Relaxed structures from a DFT study of an O vacancy in amorphous In-Ga-Zn oxide (In:Ga:Zn = 1:4:1)

They can include metastable forms and reference structures, such as a clean host or a free molecule. Learned potentials proposed many of the starting structures, and made any amorphous part.

A periodic cell (Ga48In12O101Zn12, charge +2), relaxed in r2SCAN:
173
Lattice="12.8 0 0 0 12.8 0 0 0 12.8" pbc="T T T"
O 8.506 12.77 0.003
O 4.704 4.467 0.088
O 7.446 4.561 0.159
O 12.776 3.95 0.321
Zn 11.902 5.732 0.266
O 8.565 9.853 0.33
Ga 5.574 1.567 0.359
Ga 1.975 10.72 0.407
O 11.166 10.792 0.396
O 2.541 6.063 0.535
O 11.941 1.232 0.595
O 9.612 2.964 0.586
In 7.041 11.281 0.552
Zn 1.577 7.714 0.933
Ga 2.718 0.91 1.208
Zn 8.787 1.353 1.237
O 10.284 5.605 1.253
Ga 4.365 8.701 1.252
Zn 1.329 4.71 1.423
O 10.802 8.377 1.367
O 7.843 6.915 1.481
O 2.653 9.268 1.528
O 6.878 2.103 1.584
Ga 9.889 10.024 1.637
O 2.912 11.932 1.623
O 5.751 9.882 1.728
O 4.336 1.606 1.766
In 4.142 5.422 1.831
O 0.252 6.546 1.836
Ga 7.061 4.001 1.889
Ga 10.074 3.981 2.044
Ga 9.557 7.164 2.087
Ga 12.537 1.79 2.247
O 1.557 1.841 2.311
O 4.914 7.306 2.359
Zn 6.811 8.133 2.518
O 0.489 11.175 2.467
O 7.117 12.038 2.603
O 11.527 3.228 2.942
O 2.543 4.405 2.915
O 8.734 8.912 2.947
O 8.505 4.08 3.031
O 5.625 4.447 2.963
O 9.316 1.187 3.084
O 10.077 11.243 3.081
In 5.682 0.968 3.243
Ga 2.1 11.56 3.232
Ga 12.238 7.045 3.395
Ga 5.982 10.666 3.458
Ga 11.86 11.533 3.496
O 12.069 0.642 3.658
O 10.401 6.751 3.758
Ga 8.505 12.492 3.908
O 12.699 8.733 3.988
In 2.543 2.486 4.128
O 2.774 7.328 4.183
O 4.987 11.993 4.227
O 6.11 8.996 4.264
O 2.785 10.256 4.349
Ga 10.607 1.425 4.404
Zn 8.243 2.912 4.538
Zn 2.064 5.555 4.476
Ga 1.721 8.782 4.506
O 2.187 0.144 4.582
O 4.611 2.302 4.589
Zn 12.153 4.097 4.583
O 7.242 1.141 4.701
O 0.152 5.883 4.695
Ga 8.85 9.449 4.668
Ga 5.151 4.216 4.768
In 4.706 7.641 4.878
O 7.745 10.966 4.892
O 0.81 2.921 5.174
O 10.128 2.905 5.338
O 12.412 11.266 5.284
O 5.802 5.944 5.427
O 9.725 0.122 5.495
O 3.379 4.437 5.521
Ga 9.796 6.793 5.516
O 6.705 3.595 5.748
O 10.313 9.833 5.663
O 8.383 7.984 5.808
Ga 12.06 9.181 5.831
In 3.685 11.6 5.853
Ga 0.867 12.55 5.858
O 9.017 5.231 6.066
O 1.038 8.702 6.244
In 5.988 1.662 6.343
O 11.295 7.417 6.404
Ga 7.19 5.276 6.477
Ga 6.91 11.091 6.519
O 11.885 4.431 6.632
Zn 10.823 11.451 6.625
O 3.759 8.146 6.801
O 5.22 10.473 6.833
O 4.409 0.453 6.943
Ga 12.597 6.148 6.855
O 0.012 0.879 6.959
Ga 0.216 2.736 6.953
Ga 10.029 3.825 7.007
O 1.91 11.471 6.965
O 1.646 6.129 7.116
Ga 9.107 0.729 7.194
Ga 2.885 4.693 7.315
O 7.37 12.707 7.335
Ga 2.084 7.901 7.531
Ga 7.939 8.387 7.607
O 8.712 2.479 7.658
O 12 10.001 7.741
O 1.712 3.316 7.946
O 6.288 7.707 7.881
Ga 4.96 8.972 7.914
O 7.762 10.208 7.915
O 10.312 12.533 8.123
O 11.59 2.565 8.328
O 7.339 5.252 8.312
Ga 0.921 10.656 8.288
O 5.912 2.106 8.443
O 4.032 5.147 8.546
O 10.096 4.832 8.616
O 9.195 7.555 8.627
Ga 4.689 0.693 8.733
O 12.523 7.056 8.666
Zn 5.616 6.03 8.847
In 11.047 8.483 8.848
O 1.858 9.176 8.876
In 11.975 0.591 9.125
Ga 7.566 2.36 9.216
Ga 7.411 11.818 9.162
Ga 8.758 5.862 9.364
O 0.63 11.955 9.526
Ga 11.33 3.912 9.558
O 5.568 12.059 9.58
O 4.624 8.917 9.712
O 8.159 0.693 9.807
O 3.281 1.072 9.789
Ga 1.405 3.301 9.777
O 0.153 4.663 9.978
Ga 0.478 6.46 10.248
O 2.244 6.902 10.423
O 8.519 11.066 10.446
O 0.393 1.942 10.584
O 7.713 3.5 10.616
O 2.787 3.833 10.818
O 5.649 5.832 10.805
In 2.732 8.938 10.795
O 10.484 9.071 10.77
Zn 1.849 12.752 10.87
O 11.011 0.127 11.054
O 10.698 3.224 11.11
O 7.545 8.029 11.095
Ga 5.783 8.55 11.137
Ga 9.204 12.687 11.132
Ga 3.656 2.283 11.154
O 9.146 5.706 11.158
Ga 8.744 9.454 11.319
Ga 4.889 11.552 11.272
O 5.457 2.4 11.514
In 3.599 5.715 11.484
O 3.159 10.946 11.512
Ga 6.141 4.216 11.636
O 12.269 6.958 11.679
O 6.125 10.273 11.684
Ga 9.082 3.934 11.873
Ga 12.167 2.564 12.079
O 2.673 1.258 12.27
O 4.359 8.077 12.26
O 1.128 9.161 12.299
Zn 7.91 6.577 12.415
In 11.83 8.919 12.372
O 0.89 12.007 12.438
Ga 11.926 12.313 12.581
O 5.519 12.618 12.658

A periodic cell (Ga48In12O101Zn12, charge +2), relaxed in HSE06:
173
Lattice="12.8 0 0 0 12.8 0 0 0 12.8" pbc="T T T"
O 4.691 4.464 0.09
O 7.431 4.555 0.159
O 12.782 3.962 0.318
Zn 11.901 5.742 0.277
O 8.568 9.884 0.335
Ga 5.558 1.557 0.369
Ga 1.99 10.719 0.386
O 11.171 10.8 0.39
O 2.555 6.069 0.529
O 11.956 1.239 0.586
O 9.593 2.971 0.583
In 7.037 11.29 0.559
Zn 1.582 7.72 0.915
Ga 2.704 0.911 1.209
Zn 8.764 1.361 1.236
Ga 4.37 8.701 1.241
O 10.29 5.611 1.272
Zn 1.337 4.732 1.416
O 10.798 8.392 1.355
O 7.862 6.927 1.471
O 2.663 9.274 1.503
O 6.855 2.099 1.59
Ga 9.895 10.034 1.635
O 2.879 11.937 1.624
O 5.752 9.881 1.725
O 4.328 1.578 1.776
In 4.149 5.424 1.822
O 0.26 6.562 1.838
Ga 7.051 3.992 1.887
Ga 10.064 3.984 2.038
Ga 9.566 7.178 2.087
Ga 12.526 1.792 2.245
O 1.547 1.841 2.317
O 4.916 7.299 2.323
Zn 6.808 8.123 2.513
O 0.469 11.172 2.494
O 7.103 12.034 2.609
O 11.514 3.226 2.936
O 2.555 4.409 2.907
O 8.494 4.065 3.021
O 5.621 4.453 2.963
O 8.739 8.91 2.951
O 9.288 1.179 3.088
O 10.074 11.24 3.085
Ga 2.08 11.561 3.234
In 5.662 0.956 3.255
Ga 12.25 7.037 3.405
Ga 5.971 10.656 3.453
Ga 11.849 11.542 3.517
O 12.043 0.65 3.648
O 10.41 6.768 3.758
Ga 8.487 12.485 3.911
O 12.72 8.715 4.008
In 2.538 2.494 4.115
O 2.802 7.342 4.212
O 4.983 11.982 4.224
O 6.091 8.987 4.254
Ga 10.583 1.418 4.396
O 2.776 10.267 4.35
Zn 8.233 2.901 4.532
Zn 2.078 5.567 4.461
Ga 1.734 8.786 4.52
O 2.181 0.141 4.585
O 4.594 2.308 4.585
Zn 12.17 4.084 4.578
O 7.214 1.136 4.704
O 0.163 5.865 4.68
Ga 8.864 9.452 4.664
Ga 5.145 4.22 4.764
In 4.72 7.64 4.918
O 7.745 10.954 4.896
O 0.824 2.915 5.177
O 10.117 2.892 5.34
O 12.41 11.285 5.299
O 5.812 5.943 5.426
O 9.708 0.12 5.489
O 3.384 4.454 5.523
Ga 9.803 6.795 5.511
O 10.334 9.824 5.648
O 6.694 3.592 5.746
O 8.401 7.992 5.814
Ga 12.067 9.159 5.839
In 3.686 11.602 5.847
Ga 0.878 12.55 5.871
O 9.023 5.234 6.062
In 5.976 1.666 6.338
O 1.051 8.724 6.255
O 11.311 7.399 6.391
Ga 7.197 5.266 6.468
Ga 6.911 11.091 6.519
O 11.89 4.421 6.632
Zn 10.83 11.442 6.621
O 3.771 8.151 6.817
O 5.22 10.477 6.829
O 4.421 0.445 6.939
Ga 12.588 6.136 6.888
O 0.042 0.885 6.974
Ga 0.229 2.734 6.956
Ga 10.031 3.82 6.999
O 1.921 11.465 6.968
O 1.633 6.143 7.131
Ga 9.108 0.722 7.192
Ga 2.879 4.708 7.309
O 7.38 12.697 7.337
Ga 2.094 7.908 7.528
Ga 7.946 8.386 7.608
O 8.723 2.469 7.662
O 12.002 9.98 7.751
O 1.71 3.335 7.949
O 6.294 7.722 7.888
Ga 4.971 8.986 7.922
O 7.757 10.204 7.912
O 10.331 12.541 8.107
O 11.605 2.559 8.334
O 7.35 5.274 8.297
Ga 0.924 10.648 8.284
O 5.925 2.088 8.433
O 4.03 5.176 8.521
O 10.101 4.816 8.61
O 9.208 7.562 8.627
Ga 4.703 0.679 8.728
O 12.494 7.049 8.686
Zn 5.623 6.024 8.852
In 11.049 8.493 8.877
O 1.854 9.167 8.883
In 11.979 0.591 9.123
Ga 7.574 2.342 9.214
Ga 7.421 11.812 9.159
Ga 8.774 5.863 9.345
O 0.628 11.958 9.507
Ga 11.33 3.9 9.559
O 5.582 12.055 9.579
O 4.628 8.939 9.713
O 8.171 0.68 9.8
O 3.308 1.044 9.801
Ga 1.395 3.318 9.776
O 0.144 4.672 9.979
Ga 0.47 6.466 10.261
O 2.236 6.899 10.446
O 8.531 11.061 10.439
O 0.39 1.96 10.582
O 7.698 3.47 10.622
O 2.797 3.825 10.796
O 5.629 5.803 10.806
In 2.738 8.93 10.793
O 10.482 9.071 10.786
Zn 1.854 12.739 10.862
O 11.009 0.124 11.049
O 10.701 3.235 11.118
O 9.121 5.688 11.141
O 7.537 8.045 11.113
Ga 5.785 8.58 11.138
Ga 9.205 12.679 11.133
Ga 3.646 2.273 11.152
Ga 8.743 9.463 11.333
Ga 4.895 11.557 11.269
O 5.437 2.397 11.535
In 3.593 5.7 11.481
O 3.17 10.938 11.505
Ga 6.128 4.201 11.643
O 12.271 6.973 11.691
O 6.137 10.293 11.685
Ga 9.067 3.923 11.86
Ga 12.175 2.578 12.08
O 4.364 8.098 12.246
O 2.663 1.264 12.276
O 1.127 9.166 12.285
Zn 7.903 6.568 12.409
In 11.833 8.932 12.376
O 0.889 11.997 12.427
Ga 11.932 12.318 12.573
O 5.514 12.614 12.661
O 8.492 12.777 12.794

A periodic cell (Ga48In12O101Zn12, charge +2), relaxed in r2SCAN:
173
Lattice="12.8 0 0 0 12.8 0 0 0 12.8" pbc="T T T"
O 8.508 12.799 0.024
O 7.588 4.606 0.152
Zn 11.908 5.671 0.324
Ga 5.415 1.762 0.447
O 12.775 3.891 0.371
O 2.685 5.896 0.406
O 8.526 9.928 0.359
O 11.2 10.78 0.453
O 11.902 1.214 0.586
O 9.678 2.948 0.569
O 5.186 4.047 0.611
In 6.991 11.387 0.589
Zn 1.642 7.565 0.841
Ga 1.532 10.617 0.861
Ga 2.666 0.789 1.184
Zn 8.711 1.418 1.236
O 10.287 5.603 1.306
Ga 4.267 8.786 1.342
Zn 1.398 4.624 1.399
O 10.78 8.378 1.404
O 7.835 6.965 1.476
O 6.818 2.085 1.653
O 2.504 9.13 1.74
Ga 9.856 10.031 1.658
O 2.887 11.826 1.661
Ga 6.863 4.03 1.841
O 0.32 6.468 1.827
O 5.682 9.949 1.76
O 4.21 1.549 1.886
In 4.181 5.417 1.86
Ga 9.982 3.976 2.06
Ga 9.537 7.162 2.115
Ga 12.502 1.827 2.207
O 1.522 1.811 2.257
O 4.899 7.334 2.312
Zn 6.771 8.158 2.502
O 0.564 11.116 2.531
O 7.106 12.054 2.647
O 2.566 4.396 2.943
O 11.46 3.208 2.98
O 8.389 4.075 2.975
O 8.714 8.93 2.963
O 9.302 1.198 3.064
O 10.09 11.252 3.086
O 5.636 4.616 3.154
In 5.674 0.98 3.282
Ga 2.201 11.584 3.344
Ga 12.271 7.023 3.369
Ga 5.973 10.685 3.493
Ga 11.862 11.559 3.489
O 12.067 0.651 3.618
O 10.422 6.762 3.767
Ga 8.506 12.526 3.924
In 2.568 2.438 4.043
O 12.734 8.716 3.953
Ga 10.605 1.486 4.348
O 2.828 7.293 4.25
O 6.102 9.003 4.274
O 4.96 12.001 4.265
O 2.824 10.246 4.429
Zn 8.201 2.968 4.522
Zn 2.1 5.517 4.54
Ga 1.756 8.753 4.459
O 2.203 0.181 4.608
O 4.606 2.358 4.637
Zn 12.197 4.116 4.561
O 7.246 1.167 4.719
O 0.189 5.895 4.694
Ga 8.857 9.476 4.674
Ga 5.14 4.276 4.892
O 7.751 10.988 4.911
In 4.733 7.657 4.972
O 0.883 2.967 5.163
O 10.092 2.925 5.337
O 12.451 11.297 5.26
O 9.752 0.156 5.471
Ga 9.806 6.824 5.518
O 5.805 5.996 5.61
O 10.351 9.86 5.625
O 3.426 4.553 5.706
O 6.72 3.626 5.812
O 8.395 8.019 5.822
Ga 12.087 9.193 5.8
In 3.715 11.58 5.939
Ga 0.881 12.583 5.881
O 9.033 5.271 6.103
O 1.058 8.734 6.214
In 6.003 1.685 6.353
O 11.312 7.45 6.384
Ga 7.225 5.292 6.549
Ga 6.936 11.12 6.544
O 11.914 4.452 6.612
Zn 10.834 11.48 6.595
O 4.438 0.464 6.947
Ga 0.279 2.79 6.947
Ga 12.582 6.184 6.884
O 3.769 8.188 6.865
O 5.26 10.475 6.896
O 0.063 0.937 6.975
Ga 10.059 3.836 6.998
O 1.911 11.511 7
Ga 9.135 0.775 7.167
O 1.616 6.205 7.215
O 7.4 12.746 7.332
Ga 2.888 4.821 7.466
Ga 2.075 7.987 7.549
Ga 7.938 8.421 7.614
O 8.736 2.512 7.672
O 12.001 10.041 7.723
O 7.816 10.242 7.92
O 1.738 3.391 8.003
O 6.308 7.731 7.965
Ga 4.972 8.986 7.994
O 10.343 12.575 8.092
O 11.624 2.611 8.318
Ga 0.903 10.706 8.314
O 5.918 2.167 8.443
O 7.332 5.275 8.394
O 10.121 4.864 8.596
O 9.197 7.593 8.629
Ga 4.699 0.742 8.73
O 12.416 7.089 8.697
O 3.894 5.417 8.822
In 11.009 8.584 8.857
O 1.822 9.228 8.905
Zn 5.656 6.073 8.975
In 11.979 0.636 9.131
Ga 7.58 2.394 9.22
Ga 7.445 11.874 9.161
Ga 8.808 5.901 9.364
Ga 11.345 3.948 9.552
O 0.58 11.966 9.578
O 5.623 12.15 9.572
O 3.232 1.122 9.7
O 8.194 0.735 9.804
Ga 1.366 3.292 9.82
O 4.594 8.851 9.768
O 0.162 4.704 9.999
Ga 0.377 6.519 10.266
O 8.538 11.1 10.442
O 2.095 7.072 10.52
O 0.344 1.96 10.603
O 7.724 3.498 10.647
O 10.431 9.084 10.803
O 2.73 3.788 10.923
In 2.694 9.103 10.861
Zn 1.885 12.596 10.929
O 5.561 5.736 10.989
O 10.997 0.139 11.051
Ga 3.623 2.216 11.11
O 10.693 3.264 11.092
O 9.179 5.758 11.146
In 3.486 5.727 11.161
O 7.46 8.083 11.161
Ga 5.724 8.695 11.243
O 3.199 11.111 11.2
Ga 9.188 12.724 11.155
Ga 4.906 11.713 11.273
Ga 8.687 9.503 11.355
O 5.401 2.416 11.476
Ga 6.195 4.152 11.729
O 12.214 6.93 11.748
O 6.136 10.418 11.686
Ga 9.107 3.976 11.885
Ga 12.104 2.553 12.092
O 2.686 1.182 12.254
O 4.257 8.293 12.326
Zn 7.918 6.598 12.414
In 11.765 8.878 12.401
O 1.073 9.165 12.43
O 0.872 11.972 12.563
Ga 11.896 12.309 12.56
O 5.476 12.763 12.703

A periodic cell (Ga48In12O101Zn12, charge +2), relaxed in HSE06:
173
Lattice="12.8 0 0 0 12.8 0 0 0 12.8" pbc="T T T"
O 8.485 0.01 0.01
O 7.584 4.6 0.147
Zn 11.906 5.682 0.336
Ga 5.417 1.738 0.449
O 12.779 3.902 0.365
O 2.7 5.896 0.394
O 8.528 9.957 0.364
O 11.199 10.788 0.448
O 11.917 1.221 0.575
O 9.666 2.951 0.565
O 5.199 4.056 0.626
In 6.986 11.393 0.595
Zn 1.65 7.571 0.829
Ga 1.522 10.616 0.87
Ga 2.658 0.794 1.185
Zn 8.699 1.421 1.235
O 10.293 5.607 1.326
Ga 4.27 8.792 1.328
Zn 1.407 4.646 1.386
O 10.775 8.391 1.394
O 7.855 6.974 1.471
O 6.802 2.077 1.659
O 2.513 9.139 1.72
Ga 9.858 10.037 1.658
O 2.859 11.838 1.67
Ga 6.851 4.021 1.837
O 0.328 6.484 1.823
O 5.678 9.953 1.757
O 4.212 1.531 1.88
In 4.189 5.419 1.85
Ga 9.974 3.976 2.052
Ga 9.546 7.174 2.12
Ga 12.495 1.828 2.204
O 1.516 1.811 2.265
O 4.904 7.327 2.252
Zn 6.762 8.137 2.501
O 0.553 11.105 2.541
O 7.091 12.048 2.653
O 2.578 4.4 2.934
O 11.451 3.203 2.973
O 8.38 4.057 2.962
O 8.718 8.928 2.966
O 9.279 1.187 3.069
O 10.094 11.241 3.093
O 5.632 4.622 3.156
In 5.654 0.972 3.287
Ga 2.182 11.588 3.35
Ga 12.287 7.016 3.376
Ga 5.959 10.675 3.486
Ga 11.859 11.561 3.5
O 12.044 0.651 3.601
O 10.434 6.781 3.768
Ga 8.482 12.524 3.932
In 2.559 2.447 4.038
O 12.758 8.698 3.977
Ga 10.586 1.476 4.338
O 2.863 7.315 4.277
O 6.074 8.992 4.263
O 4.96 11.994 4.266
O 2.814 10.261 4.436
Zn 8.195 2.958 4.513
Zn 2.117 5.535 4.52
Ga 1.772 8.758 4.484
O 2.196 0.181 4.611
O 4.587 2.363 4.631
Zn 12.214 4.105 4.556
O 7.219 1.163 4.719
O 0.205 5.873 4.666
Ga 8.878 9.483 4.667
Ga 5.135 4.28 4.887
O 7.752 10.976 4.915
In 4.747 7.661 5.034
O 0.889 2.953 5.167
O 10.086 2.911 5.337
O 12.455 11.318 5.267
O 9.736 0.155 5.466
Ga 9.814 6.824 5.513
O 5.816 5.994 5.613
O 10.374 9.852 5.617
O 3.43 4.573 5.71
O 6.709 3.622 5.808
O 8.417 8.03 5.825
Ga 12.094 9.165 5.811
In 3.717 11.585 5.936
Ga 0.894 12.584 5.895
O 9.038 5.272 6.098
O 1.07 8.754 6.232
In 5.992 1.69 6.346
O 11.33 7.427 6.373
Ga 7.232 5.279 6.542
Ga 6.936 11.119 6.542
O 11.92 4.447 6.615
Zn 10.848 11.475 6.587
O 4.452 0.457 6.944
Ga 0.288 2.786 6.95
Ga 12.566 6.171 6.942
O 3.774 8.193 6.893
O 5.258 10.477 6.888
O 0.094 0.939 6.995
Ga 10.062 3.83 6.989
O 1.923 11.506 7.004
Ga 9.138 0.768 7.166
O 1.601 6.217 7.236
O 7.411 12.736 7.332
Ga 2.879 4.833 7.461
Ga 2.077 7.993 7.56
Ga 7.945 8.42 7.611
O 8.747 2.504 7.675
O 12.002 10.024 7.737
O 7.805 10.238 7.918
O 1.735 3.405 8.004
O 6.311 7.744 7.96
Ga 4.984 9.003 8.004
O 10.364 12.584 8.075
O 11.632 2.606 8.319
Ga 0.905 10.703 8.313
O 5.931 2.152 8.431
O 7.339 5.296 8.382
O 10.125 4.854 8.587
O 9.209 7.603 8.627
Ga 4.713 0.733 8.726
O 12.387 7.088 8.72
O 3.888 5.429 8.81
In 11.008 8.599 8.889
O 1.812 9.223 8.919
Zn 5.657 6.067 8.974
In 11.982 0.636 9.131
Ga 7.588 2.377 9.216
Ga 7.455 11.868 9.155
Ga 8.822 5.904 9.346
Ga 11.339 3.935 9.551
O 0.58 11.972 9.565
O 5.637 12.147 9.568
O 3.258 1.106 9.706
O 8.206 0.724 9.794
Ga 1.352 3.308 9.815
O 4.603 8.87 9.77
O 0.149 4.714 9.989
Ga 0.368 6.524 10.281
O 8.545 11.095 10.435
O 2.088 7.071 10.533
O 0.332 1.98 10.596
O 7.707 3.471 10.65
O 10.428 9.088 10.82
O 2.731 3.784 10.902
In 2.697 9.101 10.863
Zn 1.89 12.575 10.93
O 10.994 0.132 11.048
O 5.537 5.71 10.984
Ga 3.609 2.209 11.111
O 10.692 3.271 11.097
In 3.475 5.717 11.145
O 9.159 5.74 11.127
O 7.457 8.096 11.181
Ga 5.726 8.713 11.243
O 3.212 11.103 11.181
Ga 9.187 12.716 11.154
Ga 4.914 11.708 11.263
Ga 8.682 9.512 11.369
O 5.376 2.421 11.502
Ga 6.186 4.145 11.738
O 6.15 10.428 11.687
O 12.208 6.944 11.755
Ga 9.091 3.964 11.873
Ga 12.107 2.567 12.092
O 2.668 1.185 12.257
O 4.254 8.321 12.31
Zn 7.923 6.591 12.414
In 11.766 8.888 12.408
O 1.066 9.172 12.427
O 0.868 11.959 12.559
Ga 11.898 12.313 12.555
O 5.472 12.752 12.696

A periodic cell (Ga48In12O101Zn12), relaxed in r2SCAN:
173
Lattice="12.8 0 0 0 12.8 0 0 0 12.8" pbc="T T T"
O 8.546 12.781 0.014
O 4.721 4.479 0.142
O 7.42 4.617 0.151
O 11.1 10.777 0.238
O 5.5 12.699 0.194
O 0.031 3.954 0.336
Zn 11.954 5.731 0.272
O 8.534 9.827 0.323
Ga 5.547 1.698 0.458
O 11.845 1.279 0.622
O 9.569 3.003 0.603
O 2.552 6.105 0.607
Ga 1.792 10.754 0.558
In 7.07 11.317 0.6
Zn 1.573 7.749 1.025
Ga 2.722 0.908 1.222
O 10.294 5.617 1.182
Zn 8.806 1.353 1.278
O 10.846 8.388 1.302
Ga 4.366 8.793 1.286
Zn 1.359 4.705 1.481
O 7.916 6.869 1.537
O 6.895 2.182 1.621
O 2.633 9.283 1.618
Ga 9.899 10.025 1.603
O 5.774 9.954 1.728
O 2.884 11.956 1.675
O 4.258 1.758 1.82
Ga 7.114 4.082 1.917
In 4.179 5.45 1.902
O 0.286 6.5 1.86
Ga 10.108 4.02 2.044
Ga 9.641 7.188 2.104
O 5.009 7.297 2.095
O 1.536 1.9 2.236
Ga 12.508 1.805 2.27
O 0.512 11.164 2.396
Zn 6.808 8.055 2.53
O 7.155 12.107 2.587
O 11.583 3.311 2.939
O 8.85 8.903 2.915
O 10.137 11.352 2.91
O 2.58 4.442 2.969
O 5.674 4.468 3.001
O 9.361 1.238 3.136
O 8.559 4.134 3.061
In 5.677 0.955 3.213
Ga 2.088 11.548 3.292
Ga 12.391 7.017 3.458
Ga 11.879 11.49 3.493
Ga 6.076 10.675 3.564
O 12.104 0.631 3.672
O 10.57 6.631 3.715
Ga 8.487 12.504 3.932
O 0.164 8.672 3.97
In 2.592 2.491 4.112
O 4.922 12.012 4.099
O 6.166 8.909 4.163
O 3.149 7.359 4.445
O 2.797 10.297 4.42
Ga 10.641 1.324 4.5
Zn 8.299 2.857 4.497
O 2.193 0.182 4.596
O 7.246 1.154 4.631
O 4.645 2.285 4.594
Zn 12.263 4.133 4.57
Zn 2.302 5.635 4.577
Ga 1.948 8.712 4.634
Ga 8.847 9.45 4.667
Ga 5.207 4.191 4.803
O 0.356 5.897 4.771
O 7.705 10.96 4.822
O 0.844 2.892 5.137
O 12.638 11.205 5.178
O 10.529 9.863 5.253
O 10.145 2.805 5.428
O 9.727 0.022 5.509
O 5.873 5.892 5.46
Ga 9.936 6.69 5.463
In 5.026 7.81 5.474
O 3.45 4.388 5.579
O 8.506 7.821 5.582
Ga 12.208 9.279 5.738
O 6.77 3.534 5.76
In 3.734 11.649 5.849
Ga 0.882 12.56 5.892
O 9.1 5.176 6.117
In 6.025 1.587 6.341
O 1.093 8.656 6.317
O 11.374 7.419 6.385
O 5.311 10.432 6.439
Ga 7.266 5.223 6.46
O 11.942 4.462 6.606
Ga 12.751 6.175 6.829
Ga 7.041 11.064 6.824
Zn 10.363 11.075 6.838
Ga 0.29 2.802 6.932
O 4.333 0.525 6.999
O 0.045 0.942 6.972
O 1.926 11.502 7.035
Ga 10.089 3.752 7.072
O 3.761 8.396 7.098
O 8.624 10.084 7.137
O 7.319 0.051 7.183
Ga 9.055 0.69 7.183
O 1.811 6.165 7.26
O 6.293 7.976 7.348
Ga 8.039 8.363 7.346
Ga 3.133 4.744 7.431
Ga 2.118 7.973 7.71
O 11.936 9.985 7.697
O 8.739 2.423 7.796
O 1.761 3.424 7.916
Ga 5.141 9.294 8.045
O 10.258 12.529 8.149
O 11.602 2.636 8.332
O 7.15 5.292 8.295
Ga 0.852 10.693 8.302
O 5.816 2.271 8.455
O 9.098 7.493 8.561
O 6.514 10.485 8.625
O 10.043 4.825 8.652
Zn 5.189 5.157 8.687
O 12.532 6.977 8.663
In 11.004 8.355 8.725
Ga 4.442 0.981 8.757
In 11.905 0.628 9.049
O 1.652 9.207 9.04
Ga 7.492 2.266 9.262
Ga 8.619 5.827 9.326
O 0.554 12.011 9.531
Ga 11.357 3.99 9.576
O 2.968 1.606 9.66
Ga 1.511 3.189 9.743
O 4.533 8.902 9.744
Ga 6.81 11.71 9.911
O 7.816 0.59 9.993
O 0.229 4.599 9.977
O 5.054 12.548 9.989
Ga 0.534 6.4 10.23
O 2.289 6.91 10.403
O 8.525 11.041 10.482
O 7.71 3.469 10.628
O 5.415 5.498 10.559
O 0.405 1.921 10.662
O 10.458 8.949 10.682
Zn 1.6 0.124 10.915
In 2.694 8.979 10.877
O 10.95 0.235 11.022
O 2.716 3.926 10.951
O 10.714 3.346 11.148
O 9.016 5.761 11.126
Ga 5.723 8.853 11.133
Ga 9.162 12.675 11.091
Ga 3.627 2.394 11.236
O 7.412 8.143 11.189
Ga 8.781 9.44 11.311
O 6.039 10.674 11.51
O 5.432 2.392 11.553
Ga 6.132 4.182 11.646
In 3.595 5.79 11.614
O 12.317 6.915 11.651
Ga 4.527 11.904 11.66
O 3.026 10.905 11.75
Ga 9.057 3.993 11.886
Ga 12.139 2.605 12.104
O 2.982 0.979 12.208
O 4.369 8.22 12.26
In 11.806 8.884 12.284
O 1.068 9.171 12.399
Zn 7.897 6.667 12.457
O 0.801 12.126 12.517
Ga 11.813 12.366 12.574
